Relaxed point defects in ZrGe2 (Cmcm)

Each is one defect in a periodic cell, named by the atoms that it adds and removes. Nearby atoms may have rearranged, and its site needn't be the most stable one. Unless it was free, the lattice is the bulk crystal's, which may come from another functional.

One interstitial P atom (Ge48PZr24), relaxed in r2SCAN with the lattice free:
73
Lattice="-11.5965 0 0 -5.7983 7.6887 7.5425 23.1931 0 -15.0849" pbc="T T T"
Ge 13.531 0.744 -12.274
Ge 9.563 0.823 -12.197
Ge 17.499 0.823 -12.197
Zr 11.589 1.631 -10.406
Zr 15.473 1.631 -10.406
Ge 9.668 3.84 -10.375
Ge 13.531 3.812 -10.417
Ge 17.394 3.84 -10.375
Zr 7.733 1.643 -10.32
Ge 5.783 0.912 -8.495
Ge 9.683 0.912 -8.495
Ge 13.531 0.871 -8.53
Ge 7.733 3.848 -8.474
Ge 11.609 3.83 -8.512
Ge 15.453 3.83 -8.512
Zr 9.673 6.025 -8.491
Zr 13.531 5.995 -8.516
Zr 17.389 6.025 -8.491
Zr 0.021 1.635 -6.609
Zr 3.847 1.635 -6.609
Zr 7.733 1.643 -6.609
Ge 1.934 3.814 -6.609
Ge 5.778 3.825 -6.609
Ge 9.688 3.825 -6.609
Ge 7.733 6.648 -6.609
Ge 3.817 6.783 -6.609
Ge 11.649 6.783 -6.609
Ge -1.914 0.912 -4.723
Ge 1.934 0.871 -4.688
Ge 5.783 0.912 -4.723
Ge 0.012 3.83 -4.706
Ge 3.856 3.83 -4.706
Ge 7.733 3.848 -4.744
Zr 1.934 5.995 -4.702
Zr 5.792 6.025 -4.727
Zr 9.673 6.025 -4.727
Zr -3.864 1.643 -2.898
Zr -0.007 1.631 -2.812
Zr 3.876 1.631 -2.812
Ge -1.929 3.84 -2.843
Ge 1.934 3.812 -2.801
Ge 5.798 3.84 -2.843
Ge 7.733 6.683 -2.81
Ge -0.019 6.778 -2.828
Ge 3.888 6.778 -2.828
Ge -5.694 0.823 -1.021
Ge -2.034 0.823 -1.021
Ge -3.864 3.856 -0.967
Ge -0.076 3.864 -0.962
Ge 3.945 3.864 -0.962
Zr 1.934 6.131 -1.012
Ge 1.934 0.744 -0.944
Zr -1.952 6.063 -0.947
Zr 5.821 6.063 -0.947
Zr -7.355 1.549 0.933
Zr -0.373 1.549 0.933
Zr -3.864 1.659 0.933
P -9.662 2.224 0.933
Ge -5.762 3.879 0.933
Ge -1.965 3.879 0.933
Ge -9.662 4.387 0.933
Ge -3.864 6.845 0.933
Ge -7.715 6.872 0.933
Ge -0.012 6.872 0.933
Ge -11.673 3.864 2.829
Ge -7.652 3.864 2.829
Ge -3.864 3.856 2.834
Zr -5.776 6.063 2.813
Zr -1.952 6.063 2.813
Zr -9.662 6.131 2.879
Ge -3.864 6.683 4.677
Ge -11.616 6.778 4.695
Ge -7.709 6.778 4.695
